Relaxed structures: C2/m NbSb2(001) on Pmc21 InGaN2(010) [wurtzite (10-10)]

4 cells of NbSb2(001) on 4 of InGaN2(010), with [110] along [001]; the film is strained by +1.0% and −4.0% in the plane and +1.2% along its normal. The learned potential PET-MAD placed the film on the substrate, for up to three pairs of terminations. DFT then relaxed up to 6 Å on each side of the interface, with the rest of the substrate held and the rest of the film rigid, and the same atoms of each slab alone.

The interface (32 Ga, 32 In, 64 N, 16 Nb and 32 Sb atoms), relaxed in r2SCAN+rVV10:
176
Lattice="0 5.4497 0 -13.3645 0 0 0 0 50.4" pbc="T T F"
N -10.022 3.218 7.093
N -6.681 3.218 7.093
N -3.34 3.218 7.093
N 0.001 3.218 7.093
In -10.024 5.247 7.318
In -6.683 5.247 7.318
In -3.342 5.247 7.318
In -0.001 5.247 7.318
Ga -11.692 2.714 7.931
Ga -8.351 2.714 7.931
Ga -5.01 2.714 7.931
Ga -1.669 2.714 7.931
N -11.695 0.776 8.133
N -8.354 0.776 8.133
N -5.013 0.776 8.133
N -1.672 0.776 8.133
N -11.694 3.503 9.784
N -8.353 3.503 9.784
N -5.012 3.503 9.784
N -1.671 3.503 9.784
Ga -11.694 5.433 9.956
Ga -8.353 5.433 9.956
Ga -5.011 5.433 9.956
Ga -1.67 5.433 9.956
N -10.023 0.567 10.809
N -6.682 0.567 10.809
N -3.341 0.567 10.809
N 0 0.567 10.809
In -10.023 2.741 10.854
In -6.682 2.741 10.854
In -3.341 2.741 10.854
In 0 2.741 10.854
In -10.023 5.449 12.89
In -6.682 5.449 12.89
In -3.341 5.449 12.89
In 0 5.449 12.89
N -10.023 3.278 12.956
N -6.682 3.278 12.956
N -3.341 3.278 12.956
N 0 3.278 12.956
Ga -11.694 2.717 13.865
Ga -8.353 2.717 13.865
Ga -5.012 2.717 13.865
Ga -1.671 2.717 13.865
N -11.694 0.774 13.964
N -8.353 0.774 13.964
N -5.012 0.774 13.964
N -1.671 0.774 13.964
N -11.694 3.499 15.641
N -8.353 3.499 15.641
N -5.012 3.499 15.641
N -1.671 3.499 15.641
Ga -11.694 5.442 15.74
Ga -8.353 5.442 15.74
Ga -5.012 5.442 15.74
Ga -1.671 5.442 15.74
N -10.023 0.553 16.649
N -6.682 0.553 16.649
N -3.341 0.553 16.649
N 0 0.553 16.649
In -10.023 2.724 16.715
In -6.682 2.724 16.715
In -3.341 2.724 16.715
In 0 2.724 16.715
In -10.023 5.449 18.739
In -6.682 5.449 18.739
In -3.341 5.449 18.739
In 0 5.449 18.739
N -10.023 3.278 18.804
N -6.682 3.278 18.804
N -3.341 3.278 18.804
N 0 3.278 18.804
Ga -11.694 2.717 19.713
Ga -8.353 2.717 19.713
Ga -5.012 2.717 19.713
Ga -1.671 2.717 19.713
N -11.694 0.774 19.812
N -8.353 0.774 19.812
N -5.012 0.774 19.812
N -1.671 0.774 19.812
N -11.694 3.499 21.49
N -8.353 3.499 21.49
N -5.012 3.499 21.49
N -1.671 3.499 21.49
Ga -11.694 5.442 21.589
Ga -8.353 5.442 21.589
Ga -5.012 5.442 21.589
Ga -1.671 5.442 21.589
N -10.023 0.553 22.497
N -6.682 0.553 22.497
N -3.341 0.553 22.497
N 0 0.553 22.497
In -10.023 2.724 22.563
In -6.682 2.724 22.563
In -3.341 2.724 22.563
In 0 2.724 22.563
In -6.681 0.03 24.596
In -10.03 0.059 24.614
N -10.06 3.338 24.612
N -6.659 3.317 24.626
N -0.07 3.253 24.628
In -13.358 5.423 24.593
In -3.342 5.413 24.592
N -3.379 3.238 24.664
Ga -1.716 2.637 25.548
Ga -11.734 2.748 25.491
Ga -8.36 2.829 25.482
N -8.33 0.908 25.623
Ga -5.049 2.71 25.591
N -1.669 0.686 25.721
N -11.725 0.817 25.697
N -4.998 0.763 25.709
N -11.864 3.603 27.189
N -8.413 3.769 27.151
N -1.751 3.331 27.325
Ga -8.407 0.237 27.438
N -5.119 3.468 27.382
Ga -11.66 0.087 27.522
Ga -1.576 5.256 27.457
Ga -4.979 5.401 27.453
In -10.149 3.068 28.235
N -3.301 0.403 28.448
N -9.975 0.868 28.36
In -0.04 2.51 28.382
N -6.598 0.55 28.47
In -3.44 2.707 28.49
In -6.962 3.106 28.524
N -0.018 0.246 28.583
Nb -6.257 1.072 30.324
Nb -2.856 5.365 30.343
Nb -12.833 4.326 30.435
Nb -9.246 2.272 30.623
Sb -1.786 2.738 30.996
Sb -5.127 3.858 31.049
Sb -11.836 1.418 31.05
Sb -8.523 5.056 31.149
Sb -4.173 1.136 32.625
Sb -10.886 3.904 32.627
Sb -0.862 5.328 32.675
Sb -7.436 2.434 32.779
Nb -13.294 2.58 33.243
Nb -3.255 3.903 33.23
Nb -9.917 1.156 33.257
Nb -6.57 5.198 33.26
Sb -11.944 1.024 35.26
Sb -1.921 2.386 35.26
Sb -5.262 3.749 35.26
Sb -8.603 5.111 35.26
Sb -6.058 1.144 35.783
Sb -9.399 2.507 35.783
Sb -12.74 3.869 35.783
Sb -2.717 5.232 35.783
Nb -8.059 1.011 37.787
Nb -11.4 2.373 37.787
Nb -1.377 3.736 37.787
Nb -4.718 5.098 37.787
Sb -0.458 1.016 38.38
Sb -3.799 2.379 38.38
Sb -7.14 3.741 38.38
Sb -10.481 5.104 38.38
Sb -6.169 0.931 40.018
Sb -9.51 2.294 40.018
Sb -12.851 3.656 40.018
Sb -2.828 5.019 40.018
Nb -11.934 0.928 40.585
Nb -1.911 2.291 40.585
Nb -5.252 3.653 40.585
Nb -8.593 5.016 40.585
Sb -0.618 0.672 42.562
Sb -3.959 2.034 42.562
Sb -7.301 3.396 42.562
Sb -10.642 4.759 42.562
Sb -8.17 0.631 43.307
Sb -11.511 1.994 43.307
Sb -1.488 3.356 43.307
Sb -4.829 4.718 43.307

The strained slab of C2/m NbSb2(001) alone (16 Nb and 32 Sb atoms), relaxed in r2SCAN+rVV10:
48
Lattice="0 5.4497 0 -13.3645 0 0 0 0 25.6" pbc="T T F"
Sb -11.974 1.076 6.497
Sb -1.951 2.438 6.497
Sb -5.292 3.801 6.497
Sb -8.633 5.163 6.497
Nb -6.196 1.025 6.58
Nb -9.537 2.387 6.58
Nb -12.879 3.749 6.58
Nb -2.855 5.112 6.58
Sb -4.221 1.123 8.533
Sb -7.562 2.486 8.533
Sb -10.903 3.848 8.533
Sb -0.879 5.211 8.533
Nb -10.021 1.125 8.95
Nb -13.362 2.488 8.95
Nb -3.338 3.85 8.95
Nb -6.679 5.212 8.95
Sb -12.027 0.98 11.019
Sb -2.004 2.342 11.019
Sb -5.345 3.704 11.019
Sb -8.686 5.067 11.019
Sb -6.141 1.1 11.542
Sb -9.482 2.462 11.542
Sb -12.823 3.825 11.542
Sb -2.8 5.187 11.542
Nb -8.142 0.966 13.546
Nb -11.483 2.329 13.546
Nb -1.46 3.691 13.546
Nb -4.801 5.054 13.546
Sb -0.541 0.972 14.14
Sb -3.882 2.334 14.14
Sb -7.224 3.697 14.14
Sb -10.565 5.059 14.14
Sb -6.252 0.887 15.778
Sb -9.593 2.249 15.778
Sb -12.934 3.612 15.778
Sb -2.911 4.974 15.778
Nb -12.017 0.884 16.344
Nb -1.994 2.246 16.344
Nb -5.335 3.609 16.344
Nb -8.676 4.971 16.344
Sb -0.702 0.627 18.321
Sb -4.043 1.989 18.321
Sb -7.384 3.352 18.321
Sb -10.725 4.714 18.321
Sb -8.253 0.587 19.067
Sb -11.594 1.949 19.067
Sb -1.571 3.312 19.067
Sb -4.912 4.674 19.067

The interface (32 Ga, 32 In, 64 N, 16 Nb and 32 Sb atoms), relaxed in r2SCAN+rVV10:
176
Lattice="0 5.4497 0 -13.3645 0 0 0 0 50.4" pbc="T T F"
N -11.694 3.511 6.967
N -8.353 3.511 6.967
N -5.012 3.511 6.967
N -1.671 3.511 6.967
Ga -11.697 5.277 7.333
Ga -8.356 5.277 7.333
Ga -5.015 5.277 7.333
Ga -1.674 5.277 7.333
N -10.026 0.595 7.916
N -6.685 0.595 7.916
N -3.344 0.595 7.916
N -0.003 0.595 7.916
In -10.023 2.744 7.914
In -6.681 2.744 7.914
In -3.34 2.744 7.914
In 0.001 2.744 7.914
N -10.025 3.261 10.078
N -6.684 3.261 10.078
N -3.343 3.261 10.078
N -0.002 3.261 10.078
In -10.026 5.421 10.068
In -6.685 5.421 10.068
In -3.344 5.421 10.068
In -0.003 5.421 10.068
Ga -11.695 2.728 10.98
Ga -8.354 2.728 10.98
Ga -5.013 2.728 10.98
Ga -1.671 2.728 10.98
N -11.696 0.78 11.09
N -8.355 0.78 11.09
N -5.014 0.78 11.09
N -1.673 0.78 11.09
N -11.694 3.499 12.769
N -8.353 3.499 12.769
N -5.012 3.499 12.769
N -1.671 3.499 12.769
Ga -11.694 5.442 12.868
Ga -8.353 5.442 12.868
Ga -5.012 5.442 12.868
Ga -1.671 5.442 12.868
N -10.023 0.553 13.777
N -6.682 0.553 13.777
N -3.341 0.553 13.777
N 0 0.553 13.777
In -10.023 2.724 13.843
In -6.682 2.724 13.843
In -3.341 2.724 13.843
In 0 2.724 13.843
N -10.023 3.278 15.932
N -6.682 3.278 15.932
N -3.341 3.278 15.932
N 0 3.278 15.932
In -10.023 5.449 15.866
In -6.682 5.449 15.866
In -3.341 5.449 15.866
In 0 5.449 15.866
Ga -11.694 2.717 16.841
Ga -8.353 2.717 16.841
Ga -5.012 2.717 16.841
Ga -1.671 2.717 16.841
N -11.694 0.774 16.94
N -8.353 0.774 16.94
N -5.012 0.774 16.94
N -1.671 0.774 16.94
N -11.694 3.499 18.618
N -8.353 3.499 18.618
N -5.012 3.499 18.618
N -1.671 3.499 18.618
Ga -11.694 5.442 18.716
Ga -8.353 5.442 18.716
Ga -5.012 5.442 18.716
Ga -1.671 5.442 18.716
N -10.023 0.553 19.625
N -6.682 0.553 19.625
N -3.341 0.553 19.625
N 0 0.553 19.625
In -10.023 2.724 19.691
In -6.682 2.724 19.691
In -3.341 2.724 19.691
In 0 2.724 19.691
In -10.023 5.449 21.715
In -6.682 5.449 21.715
In -3.341 5.449 21.715
In 0 5.449 21.715
N -10.023 3.278 21.781
N -6.682 3.278 21.781
N -3.341 3.278 21.781
N 0 3.278 21.781
Ga -11.694 2.717 22.69
Ga -8.353 2.717 22.69
Ga -5.012 2.717 22.69
Ga -1.671 2.717 22.69
N -11.694 0.774 22.788
N -8.353 0.774 22.788
N -5.012 0.774 22.788
N -1.671 0.774 22.788
N -11.683 3.492 24.449
N -5.052 3.531 24.441
N -1.67 3.519 24.439
N -8.377 3.499 24.469
Ga -5.001 0.018 24.57
Ga -1.651 0.007 24.574
Ga -11.701 5.428 24.577
Ga -8.361 5.441 24.561
N -13.359 0.528 25.523
N -10.018 0.524 25.491
N -6.682 0.584 25.467
N -3.325 0.597 25.476
In -13.362 2.696 25.48
In -6.705 2.754 25.538
In -3.365 2.76 25.451
In -10.044 2.697 25.556
In -6.634 0.06 27.539
N -0.024 3.252 27.524
N -3.469 3.444 27.485
In -3.235 0.14 27.604
N -6.747 3.347 27.637
In -10.003 5.382 27.572
N -10.113 3.171 27.665
In -0.009 5.417 27.678
Ga -1.791 2.922 28.27
Ga -5.066 2.851 28.469
N -4.966 0.887 28.573
N -8.304 0.802 28.668
N -1.639 1.044 28.733
Ga -11.84 2.488 28.656
Ga -8.448 2.829 28.655
N -11.637 0.438 28.803
Nb -11.07 4.286 30.448
Nb -8.063 5.328 30.452
Nb -4.574 1.188 30.563
Nb -1.162 2.242 30.646
Sb -3.541 3.805 30.985
Sb -6.894 2.659 31.152
Sb -0.292 5.074 31.153
Sb -10.274 1.462 31.274
Sb -5.964 5.346 32.705
Sb -2.627 1.184 32.798
Sb -12.622 2.644 32.763
Sb -9.293 4.057 32.789
Nb -8.354 1.297 33.323
Nb -5.024 2.614 33.313
Nb -1.717 3.928 33.345
Nb -11.701 5.361 33.325
Sb -0.362 0.038 35.339
Sb -10.386 1.401 35.339
Sb -7.045 2.763 35.339
Sb -3.704 4.126 35.339
Sb -4.5 1.28 35.861
Sb -1.159 2.643 35.861
Sb -11.182 4.005 35.861
Sb -7.841 5.368 35.861
Nb -9.842 0.051 37.866
Nb -6.501 1.414 37.866
Nb -3.16 2.776 37.866
Nb -13.183 4.139 37.866
Sb -2.241 0.046 38.459
Sb -12.264 1.409 38.459
Sb -8.923 2.771 38.459
Sb -5.582 4.133 38.459
Sb -7.952 0.131 40.097
Sb -4.611 1.494 40.097
Sb -1.27 2.856 40.097
Sb -11.293 4.218 40.097
Nb -0.353 0.134 40.663
Nb -10.376 1.497 40.663
Nb -7.035 2.859 40.663
Nb -3.694 4.221 40.663
Sb -2.401 0.391 42.641
Sb -12.425 1.753 42.641
Sb -9.084 3.116 42.641
Sb -5.742 4.478 42.641
Sb -9.953 0.431 43.386
Sb -6.612 1.794 43.386
Sb -3.271 3.156 43.386
Sb -13.294 4.519 43.386

The interface (32 Ga, 32 In, 64 N, 16 Nb and 32 Sb atoms), relaxed in r2SCAN+rVV10:
176
Lattice="0 5.4497 0 -13.3645 0 0 0 0 50.4" pbc="T T F"
N -10.022 3.218 6.605
N -6.681 3.218 6.605
N -3.34 3.218 6.605
N 0.001 3.218 6.605
In -10.024 5.247 6.831
In -6.683 5.247 6.831
In -3.342 5.247 6.831
In -0.001 5.247 6.831
Ga -11.692 2.714 7.443
Ga -8.351 2.714 7.443
Ga -5.01 2.714 7.443
Ga -1.669 2.714 7.443
N -11.695 0.776 7.646
N -8.354 0.776 7.646
N -5.013 0.776 7.646
N -1.672 0.776 7.646
N -11.694 3.503 9.297
N -8.353 3.503 9.297
N -5.012 3.503 9.297
N -1.671 3.503 9.297
Ga -11.694 5.433 9.469
Ga -8.353 5.433 9.469
Ga -5.011 5.433 9.469
Ga -1.67 5.433 9.469
N -10.023 0.567 10.321
N -6.682 0.567 10.321
N -3.341 0.567 10.321
N 0 0.567 10.321
In -10.023 2.741 10.366
In -6.682 2.741 10.366
In -3.341 2.741 10.366
In 0 2.741 10.366
In -10.023 5.449 12.402
In -6.682 5.449 12.402
In -3.341 5.449 12.402
In 0 5.449 12.402
N -10.023 3.278 12.468
N -6.682 3.278 12.468
N -3.341 3.278 12.468
N 0 3.278 12.468
Ga -11.694 2.717 13.377
Ga -8.353 2.717 13.377
Ga -5.012 2.717 13.377
Ga -1.671 2.717 13.377
N -11.694 0.774 13.476
N -8.353 0.774 13.476
N -5.012 0.774 13.476
N -1.671 0.774 13.476
N -11.694 3.499 15.154
N -8.353 3.499 15.154
N -5.012 3.499 15.154
N -1.671 3.499 15.154
Ga -11.694 5.442 15.252
Ga -8.353 5.442 15.252
Ga -5.012 5.442 15.252
Ga -1.671 5.442 15.252
N -10.023 0.553 16.161
N -6.682 0.553 16.161
N -3.341 0.553 16.161
N 0 0.553 16.161
In -10.023 2.724 16.227
In -6.682 2.724 16.227
In -3.341 2.724 16.227
In 0 2.724 16.227
N -10.023 3.278 18.317
N -6.682 3.278 18.317
N -3.341 3.278 18.317
N 0 3.278 18.317
In -10.023 5.449 18.251
In -6.682 5.449 18.251
In -3.341 5.449 18.251
In 0 5.449 18.251
Ga -11.694 2.717 19.226
Ga -8.353 2.717 19.226
Ga -5.012 2.717 19.226
Ga -1.671 2.717 19.226
N -11.694 0.774 19.325
N -8.353 0.774 19.325
N -5.012 0.774 19.325
N -1.671 0.774 19.325
N -11.694 3.499 21.002
N -8.353 3.499 21.002
N -5.012 3.499 21.002
N -1.671 3.499 21.002
Ga -11.694 5.442 21.101
Ga -8.353 5.442 21.101
Ga -5.012 5.442 21.101
Ga -1.671 5.442 21.101
N -10.023 0.553 22.01
N -6.682 0.553 22.01
N -3.341 0.553 22.01
N 0 0.553 22.01
In -10.023 2.724 22.076
In -6.682 2.724 22.076
In -3.341 2.724 22.076
In 0 2.724 22.076
In -13.358 0.016 24.097
In -9.997 0.003 24.102
In -3.346 0.011 24.108
N -13.345 3.305 24.138
In -6.688 5.438 24.1
N -9.984 3.284 24.159
N -6.696 3.269 24.17
N -3.351 3.287 24.155
Ga -1.65 2.742 25.041
Ga -11.683 2.759 25.037
N -11.672 0.826 25.146
N -1.653 0.811 25.14
Ga -8.342 2.713 25.103
Ga -5.017 2.712 25.066
N -8.339 0.763 25.244
N -5.043 0.768 25.177
N -5.036 3.489 26.836
N -11.619 3.582 26.754
N -1.689 3.568 26.759
Ga -11.643 0.08 26.897
Ga -1.773 0.07 26.935
N -8.335 3.465 26.907
Ga -8.331 5.41 27
Ga -4.945 5.429 26.965
N -3.367 0.599 27.807
In -3.312 2.684 27.845
N -13.36 0.234 27.948
N -10 0.603 27.917
N -6.653 0.499 28.005
In -6.638 2.678 28.008
In -10.07 2.755 27.975
In -13.348 3.475 28.027
Sb -13.265 1.397 29.719
Sb -10.269 4.943 29.771
Sb -6.612 4.838 29.858
Sb -2.838 4.04 30.261
Nb -5.092 3.418 31.793
Nb -11.779 0.467 31.911
Nb -1.791 1.823 31.861
Nb -8.465 4.682 31.921
Sb -4.242 0.651 32.417
Sb -7.545 1.978 32.354
Sb -10.882 3.215 32.411
Sb -0.81 4.557 32.479
Sb -13.231 1.841 34.045
Sb -3.225 3.247 34.03
Sb -6.523 4.616 34.048
Sb -9.86 0.517 34.071
Nb -2.304 0.513 34.603
Nb -5.65 1.896 34.626
Nb -8.952 3.256 34.607
Nb -12.288 4.594 34.629
Sb -4.299 0.376 36.634
Sb -7.64 1.739 36.634
Sb -10.981 3.101 36.634
Sb -0.958 4.464 36.634
Sb -11.777 0.497 37.156
Sb -1.754 1.859 37.156
Sb -5.095 3.222 37.156
Sb -8.436 4.584 37.156
Nb -0.431 0.352 39.152
Nb -3.772 1.714 39.152
Nb -7.113 3.076 39.152
Nb -10.454 4.439 39.152
Sb -6.202 0.336 39.718
Sb -9.543 1.698 39.718
Sb -12.884 3.061 39.718
Sb -2.861 4.423 39.718
Sb -11.906 0.24 41.421
Sb -1.883 1.603 41.421
Sb -5.224 2.965 41.421
Sb -8.565 4.328 41.421
Nb -4.319 0.222 41.914
Nb -7.661 1.585 41.914
Nb -11.002 2.947 41.914
Nb -0.978 4.31 41.914
Sb -9.741 1.283 43.782
Sb -13.082 2.645 43.782
Sb -3.059 4.008 43.782
Sb -6.4 5.37 43.782

The strained slab of C2/m NbSb2(001) alone (16 Nb and 32 Sb atoms), relaxed in r2SCAN+rVV10:
48
Lattice="0 5.4497 0 -13.3645 0 0 0 0 26.88" pbc="T T F"
Sb -3.617 2.137 6.54
Sb -10.297 4.864 6.54
Sb -12.945 2.314 6.611
Sb -6.261 5.038 6.611
Nb -11.795 0.673 8.488
Nb -1.62 1.96 8.459
Nb -5.112 3.397 8.488
Nb -8.301 4.684 8.459
Sb -4.147 0.572 9.015
Sb -7.486 1.972 8.996
Sb -10.83 3.298 9.014
Sb -0.804 4.697 8.995
Sb -9.814 0.57 10.628
Sb -3.131 3.295 10.628
Sb -13.17 1.932 10.712
Sb -6.488 4.657 10.712
Nb -2.221 0.585 11.2
Nb -5.581 1.94 11.186
Nb -8.903 3.31 11.2
Nb -12.264 4.665 11.185
Sb -4.239 0.434 13.214
Sb -7.58 1.796 13.214
Sb -10.922 3.159 13.214
Sb -0.898 4.521 13.214
Sb -11.718 0.554 13.737
Sb -1.694 1.916 13.737
Sb -5.035 3.279 13.737
Sb -8.377 4.641 13.737
Nb -0.371 0.409 15.733
Nb -3.712 1.771 15.733
Nb -7.054 3.134 15.733
Nb -10.395 4.496 15.733
Sb -6.142 0.393 16.299
Sb -9.484 1.755 16.299
Sb -12.825 3.118 16.299
Sb -2.801 4.48 16.299
Sb -11.847 0.298 18.002
Sb -1.823 1.66 18.002
Sb -5.164 3.022 18.002
Sb -8.505 4.385 18.002
Nb -4.26 0.28 18.495
Nb -7.601 1.642 18.495
Nb -10.942 3.004 18.495
Nb -0.919 4.367 18.495
Sb -9.682 1.34 20.363
Sb -13.023 2.702 20.363
Sb -2.999 4.065 20.363
Sb -6.341 5.427 20.363
